Relaxed structures: In2Se3-oct on ZrSeS

In the stack, the two sheets are strained by up to about 3% to share a cell.

The stack (In14S9Se30Zr9), relaxed in r2SCAN+rVV10:
62
Lattice="10.9418 0 0 -5.4709 9.4759 0 0 0 27.0791" pbc="T T F"
Se 5.471 1.049 6.958
Se 1.821 1.051 6.964
Se 9.123 1.054 6.963
Se 0.001 4.214 6.962
Se 3.642 4.214 6.96
Se 7.297 4.216 6.96
Se -1.823 7.367 6.964
Se 1.824 7.367 6.962
Se 5.47 7.372 6.966
Zr 0.001 0.001 8.624
Zr 7.297 0.001 8.614
Zr -1.823 3.163 8.619
Zr 1.822 3.157 8.621
Zr 5.47 3.159 8.605
Zr -3.648 6.318 8.621
Zr 0.002 6.316 8.626
Zr 3.644 6.317 8.622
Zr -1.821 9.472 8.617
S 3.65 2.1 10.034
S 7.293 2.113 10.03
S 5.464 5.26 10.042
S 0.008 8.423 10.046
S -0.001 2.109 10.056
S -1.825 5.267 10.056
S 1.822 5.261 10.059
S -3.644 8.421 10.056
S 3.647 8.426 10.054
Se 0.306 0.17 13.378
Se 7.342 1.513 13.404
Se 3.434 2.89 13.398
Se -0.466 4.231 13.377
Se 6.573 5.585 13.388
Se 2.652 6.938 13.379
Se -1.262 8.292 13.385
In 2.65 0.619 14.66
In 9.694 1.976 14.66
In 5.781 3.331 14.665
In 1.87 4.69 14.659
In -2.031 6.034 14.657
In 4.998 7.392 14.657
In 1.089 8.736 14.665
Se 4.998 1.072 16.321
Se 1.092 2.426 16.316
Se 8.127 3.78 16.318
Se 4.219 5.135 16.318
Se 0.31 6.488 16.32
Se -3.599 7.84 16.32
Se 3.436 9.194 16.321
In 4.998 1.072 18.841
In 1.092 2.425 18.837
In 8.127 3.779 18.839
In 4.218 5.133 18.84
In 0.312 6.489 18.842
In -3.598 7.844 18.84
In 3.436 9.193 18.841
Se 0.312 0.172 20.027
Se 7.344 1.523 20.026
Se 3.435 2.879 20.025
Se -0.471 4.23 20.024
Se 6.563 5.584 20.024
Se 2.655 6.937 20.027
Se -1.254 8.292 20.027
